Relaxed structures: P6/mmm ThNi2(10-11) on P6322 CaTa4O11(11-20)

6 cells of ThNi2(10-11) on 1 of CaTa4O11(11-20), with [10-1-2] along [1-100]; the film is strained by +4.3% and +0.6% in the plane and −3.2% along its normal. The learned potential PET-MAD placed the film on the substrate, for up to three pairs of terminations. DFT then relaxed up to 6 Å on each side of the interface, with the rest of the substrate held and the rest of the film rigid, and the same atoms of each slab alone.

The interface (12 Ca, 60 Ni, 132 O, 48 Ta and 30 Th atoms), relaxed in r2SCAN+rVV10:
282
Lattice="10.7429 0 0 0 12.2757 0 0 0 43.2" pbc="T T F"
O 4.411 1.654 6.668
O 6.337 10.621 6.673
O 9.409 5.312 6.79
O 1.32 6.941 6.785
Ta 5.375 -0.001 7.221
O 6.992 0.91 7.589
O 3.749 11.377 7.601
Ca 7.361 3.242 7.834
O 6.97 5.642 7.805
O 3.769 6.638 7.814
Ca 3.389 9.039 7.845
Ta 3.685 3.005 7.892
O 2.285 4.222 7.916
O 8.464 8.045 7.906
Ta 7.066 9.264 7.891
O 5.163 4.028 8.2
O 5.585 8.247 8.206
Ta 8.939 5.995 8.314
Ta 1.804 6.277 8.311
O 9.233 0.004 8.515
O 1.512 12.274 8.518
Ta 5.373 6.138 8.764
O 0.001 6.135 9.105
O 8.783 4.226 9.212
O 1.95 8.054 9.204
O 5.378 12.271 9.161
O 3.383 1.999 9.378
O 7.375 10.27 9.373
Ta 7.479 0.179 9.612
Ta 3.265 12.1 9.612
Ta -0.001 -0.001 9.688
O 7.626 2.018 9.828
O 3.116 10.26 9.831
O 10.436 1.911 10.138
O 4.226 5.542 10.148
O 6.528 6.726 10.146
O 0.307 10.365 10.136
O 1.796 5.721 10.679
O 8.953 6.561 10.682
O 1.792 0.446 10.778
Ta 9.021 3.133 10.827
Ta 1.722 9.14 10.825
O 8.951 11.832 10.777
Ca 1.727 3.035 10.923
Ca 9.018 9.238 10.928
O 6.713 0.038 11.47
O 10.499 4.184 11.463
Ta 0.004 6.138 11.544
O 0.245 8.094 11.466
O 4.034 12.24 11.47
O 7.66 4.26 11.707
O 3.085 8.014 11.702
Ta 3.416 6.071 11.854
Ta 7.337 6.202 11.856
O 0 0 12.317
O 8.717 1.916 12.346
O 3.262 4.186 12.305
O 5.371 6.138 12.288
O 7.478 8.091 12.304
O 2.026 10.359 12.346
Ta 1.932 0 12.738
Ta 8.811 0 12.738
O 2.318 1.916 12.853
O 8.425 10.359 12.853
Ta 5.371 0 12.983
O 1.33 6.138 13.085
O 9.413 6.138 13.085
O 5.079 1.916 13.26
O 5.664 10.359 13.26
O 7.162 0.428 13.853
Ta 3.581 3.069 13.853
Ca 7.162 3.069 13.853
O 7.162 5.71 13.853
O 3.581 6.566 13.853
Ca 3.581 9.207 13.853
Ta 7.162 9.207 13.853
O 3.581 11.848 13.853
O 5.079 4.222 14.447
O 5.664 8.054 14.447
O 1.33 0 14.621
O 9.413 0 14.621
Ta 5.371 6.138 14.723
O 2.318 4.222 14.854
O 8.425 8.054 14.854
Ta 1.932 6.138 14.969
Ta 8.811 6.138 14.969
O 5.371 0 15.419
O 3.346 1.916 15.447
O 8.717 4.222 15.361
O 0 6.138 15.389
O 2.026 8.054 15.361
O 7.397 10.359 15.447
Ta 3.439 0 15.839
Ta 7.303 0 15.839
O 7.69 1.916 15.954
O 3.053 10.359 15.954
Ta 0 0 16.084
O 4.041 6.138 16.187
O 6.702 6.138 16.187
O 10.45 1.916 16.361
O 0.293 10.359 16.361
O 1.79 0.428 16.954
Ca 1.79 3.069 16.954
Ta 8.952 3.069 16.954
O 1.79 5.71 16.954
O 8.952 6.566 16.954
Ta 1.79 9.207 16.954
Ca 8.952 9.207 16.954
O 8.952 11.848 16.954
O 10.45 4.222 17.548
O 0.293 8.054 17.548
O 4.041 0 17.722
O 6.702 0 17.722
Ta 0 6.138 17.825
O 7.69 4.222 17.955
O 3.053 8.054 17.955
Ta 3.439 6.138 18.07
Ta 7.303 6.138 18.07
O 0 0 18.52
O 8.717 1.916 18.548
O 3.346 4.222 18.462
O 5.371 6.138 18.49
O 7.397 8.054 18.462
O 2.026 10.359 18.548
Ta 1.932 0 18.94
Ta 8.811 0 18.94
O 2.318 1.916 19.055
O 8.425 10.359 19.055
Ta 5.371 0 19.186
O 1.33 6.138 19.288
O 9.413 6.138 19.288
O 5.079 1.916 19.462
O 5.664 10.359 19.462
Ta 3.583 3.077 20.048
O 3.577 6.599 20.035
Ta 7.148 9.196 20.047
O 7.114 0.382 20.116
Ca 7.155 3.078 20.076
O 7.17 5.694 20.07
Ca 3.599 9.2 20.051
O 3.626 11.916 20.141
O 5.063 4.22 20.657
O 5.659 8.058 20.653
O 1.286 -0.001 20.751
O 9.382 0.018 20.805
O 2.283 4.211 21.023
Ta 5.383 6.138 21.001
O 8.408 8.028 21.047
Ta 1.967 6.132 21.15
Ta 8.819 6.125 21.179
O 8.755 4.218 21.596
O 10.727 6.206 21.58
O 2.024 8.07 21.592
O 7.425 10.36 21.633
O 3.346 1.918 21.675
O 5.424 0.018 21.998
Ta 7.393 12.251 22.127
Ta 0.051 0.04 22.202
Ta 3.523 0.06 22.198
O 7.668 1.895 22.216
O 3.18 10.404 22.24
O 3.878 6.13 22.306
O 6.6 6.11 22.448
O 10.478 1.926 22.549
O 0.435 10.392 22.591
Ca 9.041 9.204 22.96
Ca 1.802 3.088 23.128
O 1.701 5.595 23.147
O 9.097 11.806 23.141
O 1.758 0.375 23.201
Ta 8.881 3.103 23.224
Ta 1.948 9.208 23.166
O 8.909 6.59 23.256
O 0.379 8.137 23.862
O 10.364 4.185 24.003
Ta 10.741 6.195 23.97
O 3.307 8.101 24.114
O 6.942 12.137 24.139
O 3.896 0.181 24.197
O 7.617 4.224 24.159
Ta 3.303 6.017 24.254
Ta 7.276 6.293 24.449
O 6.899 8.211 24.436
O 3.636 4.171 24.506
O 8.923 1.77 24.71
O 5.246 6.175 24.894
O 1.986 10.338 24.881
O 8.983 10.023 25.077
O 1.68 2.056 25.221
Ta 8.707 12.045 25.178
Ta 2.098 0.108 25.267
O 0.031 12.124 25.314
Th 5.455 0.203 25.9
Ni 1.62 6.346 26.043
Th 5.074 8.375 26.01
Ni 8.125 8.416 26.03
Ni 7.775 4.27 26.205
Th 0.09 9.719 26.315
Th 10.473 2.41 26.376
Th 4.905 4.204 26.475
Ni 3.126 10.322 26.533
Ni 3.013 2.254 26.637
Ni 7.582 1.763 26.944
Th 9.802 6.108 27.049
Ni 7.437 10.729 27.048
Ni 7.096 6.433 27.105
Ni 1.804 4.345 27.25
Ni 2.315 8.105 27.336
Ni 9.296 12.262 27.534
Ni 3.409 0.113 27.606
Ni 0.908 0.017 27.874
Ni 5.169 10.413 28.005
Ni 5.103 2.005 28.196
Ni 5.388 6.297 28.685
Ni 10.674 3.93 28.832
Ni 0.105 8.354 28.799
Th 7.58 4.029 29.04
Th 7.676 8.476 28.966
Th 2.304 6.166 29.09
Th 7.337 0.131 29.183
Ni 10.038 1.567 29.216
Th 2.246 2.165 29.18
Ni 4.504 8.382 29.229
Th 2.279 10.262 29.188
Ni 10.05 10.709 29.186
Ni 4.674 4.135 29.439
Ni 4.646 0.017 29.594
Ni 10.011 6.207 29.602
Ni 2.912 0.073 31.094
Ni 8.284 2.119 31.094
Ni 2.912 4.165 31.094
Ni 8.284 6.211 31.094
Ni 2.912 8.257 31.094
Ni 8.284 10.303 31.094
Th 10.551 0.073 31.509
Th 5.18 2.119 31.509
Th 10.551 4.165 31.509
Th 5.18 6.211 31.509
Th 10.551 8.257 31.509
Th 5.18 10.302 31.509
Ni 7.447 0.073 31.923
Ni 2.075 2.119 31.923
Ni 7.447 4.165 31.923
Ni 2.075 6.211 31.923
Ni 7.447 8.257 31.923
Ni 2.075 10.302 31.923
Ni 5.761 0.07 33.55
Ni 0.389 2.115 33.55
Ni 5.761 4.161 33.55
Ni 0.389 6.207 33.55
Ni 5.761 8.253 33.55
Ni 0.389 10.299 33.55
Th 2.697 0.072 33.945
Th 8.069 2.118 33.945
Th 2.697 4.164 33.945
Th 8.069 6.21 33.945
Th 2.697 8.256 33.945
Th 8.069 10.302 33.945
Ni 10.335 0.07 34.473
Ni 4.964 2.116 34.473
Ni 10.335 4.162 34.473
Ni 4.964 6.208 34.473
Ni 10.335 8.254 34.473
Ni 4.964 10.3 34.473
Ni 8.621 0.068 36.087
Ni 3.249 2.114 36.087
Ni 8.621 4.16 36.087
Ni 3.249 6.206 36.087
Ni 8.621 8.252 36.087
Ni 3.249 10.298 36.087
Th 5.509 0.077 36.35
Th 0.138 2.123 36.35
Th 5.509 4.169 36.35
Th 0.138 6.215 36.35
Th 5.509 8.261 36.35
Th 0.138 10.307 36.35
Ni 2.218 0.068 36.574
Ni 7.59 2.113 36.574
Ni 2.218 4.16 36.574
Ni 7.59 6.205 36.574
Ni 2.218 8.251 36.574
Ni 7.59 10.297 36.574

The strained slab of P6/mmm ThNi2(10-11) alone (60 Ni and 30 Th atoms), relaxed in r2SCAN+rVV10:
90
Lattice="10.7429 0 0 0 12.2757 0 0 0 24" pbc="T T F"
Ni 8.228 0.052 6.948
Ni 2.866 2.105 6.948
Ni 8.235 4.149 6.949
Ni 2.852 6.199 6.949
Ni 8.217 8.234 6.948
Ni 2.848 10.287 6.948
Th 10.218 2.103 7.15
Th 4.843 0.059 7.151
Th 4.846 4.154 7.15
Th 10.211 6.198 7.152
Th 4.836 8.244 7.154
Th 10.209 10.286 7.154
Ni 1.769 0.063 7.464
Ni 7.147 2.102 7.464
Ni 1.773 4.148 7.464
Ni 7.13 6.187 7.464
Ni 1.756 8.242 7.464
Ni 7.136 10.284 7.464
Ni 10.69 0.065 9.008
Ni 5.319 2.112 9.003
Ni 10.689 4.156 9.004
Ni 5.314 6.205 9.013
Ni 10.686 8.248 9.016
Ni 5.317 10.298 9.011
Th 7.639 0.067 9.525
Th 2.268 2.114 9.526
Th 7.638 4.156 9.526
Th 2.266 6.203 9.526
Th 7.637 8.249 9.526
Th 2.266 10.298 9.526
Ni 4.551 0.069 9.98
Ni 9.923 2.112 9.98
Ni 4.552 4.155 9.98
Ni 9.923 6.199 9.98
Ni 4.55 8.253 9.98
Ni 9.922 10.297 9.979
Ni 2.869 0.075 11.586
Ni 8.24 2.121 11.586
Ni 2.869 4.167 11.586
Ni 8.24 6.213 11.586
Ni 2.869 8.259 11.586
Ni 8.24 10.305 11.586
Th 10.508 0.075 12
Th 5.136 2.121 12
Th 10.508 4.167 12
Th 5.136 6.213 12
Th 10.508 8.259 12
Th 5.136 10.305 12
Ni 7.404 0.075 12.415
Ni 2.032 2.121 12.415
Ni 7.404 4.167 12.415
Ni 2.032 6.213 12.415
Ni 7.404 8.259 12.415
Ni 2.032 10.305 12.415
Ni 5.717 0.072 14.042
Ni 0.346 2.118 14.042
Ni 5.717 4.164 14.042
Ni 0.346 6.21 14.042
Ni 5.717 8.256 14.042
Ni 0.346 10.302 14.042
Th 2.654 0.075 14.436
Th 8.025 2.121 14.436
Th 2.654 4.167 14.436
Th 8.025 6.213 14.436
Th 2.654 8.259 14.436
Th 8.025 10.305 14.436
Ni 10.292 0.073 14.965
Ni 4.92 2.119 14.965
Ni 10.292 4.165 14.965
Ni 4.92 6.211 14.965
Ni 10.292 8.257 14.965
Ni 4.92 10.302 14.965
Ni 8.577 0.07 16.578
Ni 3.206 2.116 16.578
Ni 8.577 4.162 16.578
Ni 3.206 6.208 16.578
Ni 8.577 8.254 16.578
Ni 3.206 10.3 16.578
Th 5.466 0.079 16.842
Th 0.094 2.125 16.842
Th 5.466 4.171 16.842
Th 0.094 6.217 16.842
Th 5.466 8.263 16.842
Th 0.094 10.309 16.842
Ni 2.175 0.07 17.066
Ni 7.546 2.116 17.066
Ni 2.175 4.162 17.066
Ni 7.546 6.208 17.066
Ni 2.175 8.254 17.066
Ni 7.546 10.3 17.066

The interface (12 Ca, 60 Ni, 132 O, 48 Ta and 30 Th atoms), relaxed in r2SCAN+rVV10:
282
Lattice="10.7429 0 0 0 12.2757 0 0 0 44.8" pbc="T T F"
O 1.983 4.769 7.107
O 8.697 7.563 7.168
O 2.785 1.218 7.749
O 7.842 10.995 7.809
O 8.667 4.186 8.082
O 1.931 8.107 8.1
Ta 8.698 6.116 8.234
Ta 1.929 6.174 8.228
O 5.326 0.01 8.276
Ca 1.54 2.941 8.426
O 10.681 6.133 8.535
Ca 9.132 9.335 8.554
O 7.667 1.763 8.694
O 2.982 10.507 8.717
O 10.337 1.727 8.817
Ta 7.121 0.006 8.869
O 0.325 10.58 8.853
Ta 3.526 12.258 8.863
O 6.87 6.218 8.968
O 3.664 6.14 9.094
Ta 10.719 0.029 9.53
Ta 8.74 3.124 9.727
Ta 1.848 9.158 9.745
O 1.789 0.527 9.947
O 8.907 11.811 9.949
O 1.652 5.329 9.988
O 8.924 6.783 10.053
O 10.189 4.198 10.375
O 0.397 8.047 10.355
O 7.52 4.226 10.719
O 4.022 0.112 10.771
Ta 10.678 6.1 10.793
O 3.058 8.116 10.784
O 6.646 12.14 10.756
Ta 7.062 6.22 10.865
Ta 3.285 6.057 10.997
O 8.643 1.877 11.313
O 5.243 6.164 11.252
O 1.964 10.438 11.318
O 7.225 8.051 11.427
O 10.72 0.056 11.516
O 3.452 4.225 11.466
Ta 2.003 0.028 11.938
Ta 8.716 12.262 11.942
O 2.342 1.89 12.095
O 8.379 10.402 12.072
O 1.395 6.212 12.182
Ta 5.355 12.267 12.237
O 9.559 6.038 12.335
O 5.101 1.914 12.484
O 5.634 10.356 12.499
O 7.147 5.731 12.944
O 7.152 0.492 13.037
Ta 3.578 3.072 13.007
Ca 7.159 3.143 12.981
O 3.589 6.582 13.002
Ca 3.574 9.15 12.985
Ta 7.166 9.179 12.993
O 3.57 11.773 13.039
O 5.079 4.222 13.618
O 5.664 8.054 13.618
O 1.33 0 13.792
O 9.413 0 13.792
Ta 5.371 6.138 13.895
O 2.318 4.222 14.025
O 8.425 8.054 14.025
Ta 1.932 6.138 14.14
Ta 8.811 6.138 14.14
O 8.717 4.222 14.532
O 2.026 8.054 14.532
O 5.371 0 14.59
O 3.346 1.916 14.618
O 0 6.138 14.56
O 7.397 10.359 14.618
Ta 3.439 0 15.01
Ta 7.303 0 15.01
O 7.69 1.916 15.125
O 3.053 10.359 15.125
Ta 0 0 15.255
O 4.041 6.138 15.358
O 6.702 6.138 15.358
O 10.45 1.916 15.533
O 0.293 10.359 15.533
O 1.79 0.428 16.126
Ca 1.79 3.069 16.126
Ta 8.952 3.069 16.126
O 1.79 5.71 16.126
O 8.952 6.566 16.126
Ta 1.79 9.207 16.126
Ca 8.952 9.207 16.126
O 8.952 11.848 16.126
O 10.45 4.222 16.719
O 0.293 8.054 16.719
O 4.041 0 16.894
O 6.702 0 16.894
Ta 0 6.138 16.996
O 7.69 4.222 17.126
O 3.053 8.054 17.126
Ta 3.439 6.138 17.241
Ta 7.303 6.138 17.241
O 3.346 4.222 17.633
O 7.397 8.054 17.633
O 0 0 17.691
O 8.717 1.916 17.719
O 5.371 6.138 17.661
O 2.026 10.359 17.719
Ta 1.932 0 18.111
Ta 8.811 0 18.111
O 2.318 1.916 18.227
O 8.425 10.359 18.227
Ta 5.371 0 18.357
O 1.33 6.138 18.459
O 9.413 6.138 18.459
O 5.079 1.916 18.634
O 5.664 10.359 18.634
O 7.162 0.428 19.227
Ta 3.581 3.069 19.227
Ca 7.162 3.069 19.227
O 7.162 5.71 19.227
O 3.581 6.566 19.227
Ca 3.581 9.207 19.227
Ta 7.162 9.207 19.227
O 3.581 11.848 19.227
O 5.079 4.222 19.82
O 5.664 8.054 19.82
O 1.33 0 19.995
O 9.413 0 19.995
Ta 5.371 6.138 20.097
O 2.318 4.222 20.227
O 8.425 8.054 20.227
Ta 1.932 6.138 20.342
Ta 8.811 6.138 20.342
O 1.982 8.074 20.625
O 8.729 4.214 20.685
O 10.738 6.128 20.748
O 3.323 1.911 20.826
O 7.398 10.341 20.836
O 5.395 12.262 20.774
Ta 3.423 12.266 21.209
Ta 7.328 12.264 21.185
O 7.713 1.906 21.31
O 3.057 10.339 21.267
Ta 0.008 12.27 21.495
O 4.027 6.11 21.552
O 6.723 6.172 21.564
O 0.229 10.323 21.628
O 10.448 1.906 21.717
Ta 1.715 9.201 22.181
Ca 1.717 3.03 22.259
Ta 8.962 3.094 22.273
O 1.779 5.779 22.345
O 8.931 6.65 22.311
Ca 8.942 9.185 22.284
O 1.8 0.317 22.371
O 8.937 11.79 22.373
O 10.45 4.221 22.867
O 0.245 8.095 22.871
O 4.157 0.001 23.014
O 6.796 0.056 23.114
O 7.608 4.208 23.191
Ta 10.714 6.161 23.187
O 3.008 8.052 23.2
Ta 7.385 6.106 23.491
Ta 3.415 6.185 23.454
O 5.373 6.232 23.8
O 2.037 10.34 23.77
O 10.666 0 23.855
O 8.71 2.032 23.933
O 3.093 4.268 23.878
O 7.506 8.047 24.116
Ta 8.693 0.144 24.341
O 2.078 1.795 24.459
Ta 1.775 12.092 24.493
Ta 5.365 12.223 24.492
O 9.271 6.048 24.556
O 1.008 6.262 24.762
O 5.712 10.38 24.812
O 4.865 1.84 25.034
Ca 3.597 9.267 25.022
O 8.494 10.511 24.953
Ca 6.917 3.095 25.241
Ta 3.366 2.96 25.26
O 7.014 0.599 25.438
O 7.073 5.461 25.38
O 3.527 6.62 25.396
O 3.6 11.825 25.519
Ta 7.157 9.196 25.627
O 4.796 4.266 25.986
Ta 5.414 6.174 25.982
O 5.433 8.178 26.03
O 9.476 0.474 26.143
O 1.04 11.357 26.076
Th 10.316 6.342 26.586
Ni 2.76 6.498 27.151
Ni 6.736 0.122 27.258
Th 9.857 10.671 27.273
Ni 2.26 2.62 27.393
Th 9.931 2.175 27.634
Ni 8.328 8.232 27.577
Ni 2.138 10.451 27.583
Th 4.194 0.209 27.801
Ni 8.368 4.399 27.826
Ni 1.315 4.643 28.023
Ni 1.367 8.294 28.04
Ni 6.817 6.302 28.071
Ni 6.876 10.22 28.106
Th 4.363 8.45 28.225
Ni 1.518 0.524 28.251
Ni 7.008 2.398 28.27
Th 4.194 4.261 28.282
Ni 9.089 6.396 29.126
Ni 10.247 8.434 29.47
Ni 10.279 0.144 29.633
Ni 10.302 4.387 29.612
Ni 5.181 2.202 29.841
Ni 5.223 6.362 29.899
Ni 5.163 10.517 29.862
Th 7.275 0.209 30.13
Th 1.608 6.426 30.149
Th 7.303 8.385 30.224
Th 1.744 10.447 30.224
Th 1.712 2.279 30.319
Th 7.313 4.291 30.257
Ni 9.47 10.405 30.535
Ni 9.525 2.262 30.586
Ni 4.147 0.219 30.671
Ni 4.235 8.397 30.832
Ni 4.263 4.312 30.872
Ni 2.413 0.22 32.251
Ni 7.784 2.266 32.251
Ni 2.413 4.312 32.251
Ni 7.784 6.358 32.251
Ni 2.413 8.404 32.251
Ni 7.784 10.45 32.251
Th 10.051 0.22 32.665
Th 4.68 2.266 32.665
Th 10.051 4.312 32.665
Th 4.68 6.358 32.665
Th 10.051 8.404 32.665
Th 4.68 10.45 32.665
Ni 6.947 0.22 33.08
Ni 1.576 2.266 33.08
Ni 6.947 4.312 33.08
Ni 1.576 6.358 33.08
Ni 6.947 8.404 33.08
Ni 1.576 10.45 33.08
Ni 5.261 0.217 34.707
Ni 10.633 2.263 34.707
Ni 5.261 4.309 34.707
Ni 10.633 6.355 34.707
Ni 5.261 8.401 34.707
Ni 10.633 10.447 34.707
Th 2.197 0.22 35.102
Th 7.569 2.266 35.102
Th 2.197 4.312 35.102
Th 7.569 6.358 35.102
Th 2.197 8.404 35.102
Th 7.569 10.45 35.102
Ni 9.835 0.218 35.63
Ni 4.464 2.264 35.63
Ni 9.835 4.31 35.63
Ni 4.464 6.356 35.63
Ni 9.835 8.401 35.63
Ni 4.464 10.447 35.63
Ni 8.121 0.215 37.243
Ni 2.749 2.261 37.243
Ni 8.121 4.307 37.243
Ni 2.749 6.353 37.243
Ni 8.121 8.399 37.243
Ni 2.749 10.445 37.243
Th 5.009 0.224 37.507
Th 10.381 2.27 37.507
Th 5.009 4.316 37.507
Th 10.381 6.362 37.507
Th 5.009 8.408 37.507
Th 10.381 10.454 37.507
Ni 1.718 0.215 37.731
Ni 7.09 2.261 37.731
Ni 1.718 4.307 37.731
Ni 7.09 6.353 37.731
Ni 1.718 8.399 37.731
Ni 7.09 10.445 37.731

The interface (12 Ca, 60 Ni, 132 O, 48 Ta and 30 Th atoms), relaxed in r2SCAN+rVV10:
282
Lattice="10.7429 0 0 0 12.2757 0 0 0 43.2" pbc="T T F"
O 5.37 0.006 6.581
O 3.036 1.627 6.674
O 7.697 10.645 6.679
O 7.832 1.821 7.144
O 2.901 10.46 7.136
Ta 3.602 0.031 7.279
Ta 7.137 12.245 7.28
O 10.485 1.807 7.401
O 0.252 10.463 7.4
O 4.649 6.042 7.771
O 6.097 6.24 7.772
Ta 10.742 12.272 7.909
Ca 1.851 3.229 8.139
Ca 8.885 9.044 8.142
O 1.816 5.648 8.204
O 8.926 6.63 8.203
O 1.81 0.277 8.353
Ta 8.912 2.917 8.359
Ta 1.831 9.356 8.356
O 8.928 11.999 8.358
O 10.365 4.225 8.512
O 0.378 8.052 8.514
O 7.659 4.176 8.983
O 3.086 8.096 8.976
O 4.067 0.08 9.121
Ta 0.002 6.137 9.091
O 6.657 12.199 9.114
Ta 3.465 6.107 9.31
Ta 7.286 6.167 9.31
O 3.392 4.188 9.777
O 7.35 8.088 9.778
O 8.831 1.957 9.925
O 1.916 10.316 9.922
O 0.001 12.274 9.893
O 5.372 6.136 10.068
O 2.268 1.956 10.345
O 8.469 10.322 10.348
Ta 2.008 0.11 10.358
Ta 8.736 12.165 10.361
Ta 5.371 0 10.643
O 9.465 6.08 10.576
O 1.272 6.192 10.58
O 5.07 1.913 10.818
O 5.671 10.361 10.819
O 7.213 5.664 11.325
O 3.528 6.615 11.322
O 7.167 0.5 11.377
Ta 3.614 3.138 11.413
Ta 7.125 9.136 11.413
O 3.574 11.776 11.379
Ca 7.158 3.138 11.485
Ca 3.582 9.139 11.486
O 1.324 0.019 12.127
O 5.093 4.186 12.055
O 5.646 8.091 12.057
O 9.418 12.26 12.129
Ta 5.371 6.138 12.243
O 2.318 4.222 12.374
O 8.425 8.054 12.374
Ta 1.932 6.138 12.489
Ta 8.811 6.138 12.489
O 5.371 0 12.939
O 8.717 4.222 12.881
O 0 6.138 12.909
O 2.026 8.054 12.881
O 3.346 1.916 12.967
O 7.397 10.359 12.967
Ta 3.439 0 13.359
Ta 7.303 0 13.359
O 7.69 1.916 13.474
O 3.053 10.359 13.474
Ta 0 0 13.604
O 4.041 6.138 13.707
O 6.702 6.138 13.707
O 10.45 1.916 13.881
O 0.293 10.359 13.881
O 1.79 0.428 14.474
Ca 1.79 3.069 14.474
Ta 8.952 3.069 14.474
O 1.79 5.71 14.474
O 8.952 6.566 14.474
Ta 1.79 9.207 14.474
Ca 8.952 9.207 14.474
O 8.952 11.848 14.474
O 10.45 4.222 15.068
O 0.293 8.054 15.068
O 4.041 0 15.242
O 6.702 0 15.242
Ta 0 6.138 15.345
O 7.69 4.222 15.475
O 3.053 8.054 15.475
Ta 3.439 6.138 15.59
Ta 7.303 6.138 15.59
O 0 0 16.04
O 3.346 4.222 15.982
O 5.371 6.138 16.01
O 7.397 8.054 15.982
O 8.717 1.916 16.068
O 2.026 10.359 16.068
Ta 1.932 0 16.46
Ta 8.811 0 16.46
O 2.318 1.916 16.575
O 8.425 10.359 16.575
Ta 5.371 0 16.705
O 1.33 6.138 16.808
O 9.413 6.138 16.808
O 5.079 1.916 16.982
O 5.664 10.359 16.982
O 7.162 0.428 17.576
Ta 3.581 3.069 17.576
Ca 7.162 3.069 17.576
O 7.162 5.71 17.576
O 3.581 6.566 17.576
Ca 3.581 9.207 17.576
Ta 7.162 9.207 17.576
O 3.581 11.848 17.576
O 5.079 4.222 18.169
O 5.664 8.054 18.169
O 1.33 0 18.343
O 9.413 0 18.343
Ta 5.371 6.138 18.446
O 2.318 4.222 18.576
O 8.425 8.054 18.576
Ta 1.932 6.138 18.691
Ta 8.811 6.138 18.691
O 5.371 0 19.141
O 8.717 4.222 19.083
O 0 6.138 19.111
O 2.026 8.054 19.083
O 3.346 1.916 19.169
O 7.397 10.359 19.169
Ta 3.439 0 19.561
Ta 7.303 0 19.561
O 7.696 1.926 19.625
O 3.048 10.36 19.672
O 4.018 6.087 19.883
O 6.707 6.165 19.898
Ta 10.735 12.265 19.884
O 10.466 1.925 20.07
O 0.312 10.359 20.098
Ta 8.973 3.066 20.621
O 1.792 5.641 20.64
O 8.953 6.615 20.643
Ca 9.02 9.261 20.588
Ca 1.804 3.063 20.688
Ta 1.813 9.169 20.68
O 1.817 0.451 20.752
O 8.935 11.877 20.754
O 10.465 4.193 21.229
O 0.299 8.047 21.264
O 6.605 0.053 21.357
Ta -0.001 6.12 21.547
O 3.986 12.224 21.46
O 7.654 4.247 21.614
O 3.109 8.037 21.598
Ta 3.408 6.067 21.77
Ta 7.358 6.157 21.789
O 7.474 8.183 22.127
O 0.085 0.006 22.247
O 8.663 1.935 22.206
O 5.363 6.229 22.164
O 3.361 4.221 22.313
O 2.058 10.261 22.313
Ta 2.121 12.138 22.795
Ta 5.442 12.231 22.837
O 9.353 5.988 22.887
O 1.382 6.109 22.927
Ta 9.048 0.203 22.958
O 4.983 1.868 23.147
O 5.941 10.374 23.225
O 8.723 10.54 23.18
O 2.236 1.77 23.326
Ca 7.06 2.949 23.465
Ca 3.866 9.294 23.547
O 3.526 6.745 23.747
O 7.13 5.921 23.765
Ta 7.503 9.204 23.757
O 3.806 11.685 23.827
O 7.035 0.48 23.997
Ta 3.704 3.032 24.053
O 5.251 4.265 24.278
Ta 5.292 6.27 24.438
O 9.736 0.9 24.515
O 8.697 7.9 24.478
O 5.866 8.171 24.524
O 1.292 11.809 24.565
O 2.05 4.01 24.756
Ta 8.799 5.878 24.913
Ta 1.957 6.12 24.883
O 8.168 4.042 25.19
O 10.72 5.703 25.173
Th 0.882 1.832 25.529
O 1.375 7.868 25.486
Th 0.704 10.26 26.193
Th 6.187 0.079 26.294
Ni 4.017 2.076 26.308
Ni 8.767 8.323 26.323
Ni 4.13 6.203 26.53
Ni 3.841 10.5 26.554
Th 6.013 4.022 26.694
Ni 2.721 4.28 26.693
Ni 9.313 3.953 26.793
Ni 9.543 0.05 26.856
Th 5.717 8.531 26.909
Ni 8.017 10.472 26.896
Ni 2.809 8.316 26.997
Ni 3.009 0.257 27.254
Ni 8.083 1.934 27.292
Ni 7.859 6.278 27.276
Th 0.082 6.598 27.355
Ni 10.418 2.109 27.976
Ni 0.866 0.081 28.16
Ni 0.716 4.158 28.443
Ni 6.082 2.086 28.554
Ni 6.04 6.221 28.748
Ni 6.261 10.567 28.707
Ni 1.061 8.577 28.811
Th 2.934 2.383 28.96
Th 3.161 6.29 29.111
Th 3.12 10.422 29.14
Th 8.432 0.149 29.241
Th 8.473 8.543 29.192
Ni 5.08 0.206 29.326
Th 8.502 4.209 29.275
Ni 0.028 10.586 29.445
Ni 5.39 4.104 29.597
Ni 5.521 8.412 29.705
Ni 0.273 6.22 29.867
Ni 3.714 0.226 31.191
Ni 9.085 2.272 31.191
Ni 3.714 4.318 31.191
Ni 9.085 6.364 31.191
Ni 3.714 8.41 31.191
Ni 9.085 10.456 31.191
Th 0.61 0.226 31.606
Th 5.981 2.272 31.606
Th 0.61 4.318 31.606
Th 5.981 6.364 31.606
Th 0.61 8.41 31.606
Th 5.981 10.456 31.606
Ni 8.248 0.226 32.02
Ni 2.877 2.272 32.02
Ni 8.248 4.318 32.02
Ni 2.877 6.364 32.02
Ni 8.248 8.41 32.02
Ni 2.877 10.456 32.02
Ni 6.562 0.223 33.647
Ni 1.191 2.269 33.647
Ni 6.562 4.315 33.647
Ni 1.191 6.361 33.647
Ni 6.562 8.407 33.647
Ni 1.191 10.453 33.647
Th 3.499 0.226 34.042
Th 8.87 2.272 34.042
Th 3.499 4.318 34.042
Th 8.87 6.364 34.042
Th 3.499 8.41 34.042
Th 8.87 10.456 34.042
Ni 0.394 0.224 34.57
Ni 5.765 2.27 34.57
Ni 0.394 4.316 34.57
Ni 5.765 6.362 34.57
Ni 0.394 8.407 34.57
Ni 5.765 10.454 34.57
Ni 9.422 0.221 36.184
Ni 4.051 2.267 36.184
Ni 9.422 4.313 36.184
Ni 4.051 6.359 36.184
Ni 9.422 8.405 36.184
Ni 4.051 10.451 36.184
Th 6.31 0.23 36.447
Th 0.939 2.276 36.447
Th 6.31 4.322 36.447
Th 0.939 6.368 36.447
Th 6.31 8.414 36.447
Th 0.939 10.46 36.447
Ni 3.02 0.221 36.672
Ni 8.391 2.267 36.672
Ni 3.02 4.313 36.672
Ni 8.391 6.359 36.672
Ni 3.02 8.405 36.672
Ni 8.391 10.451 36.672
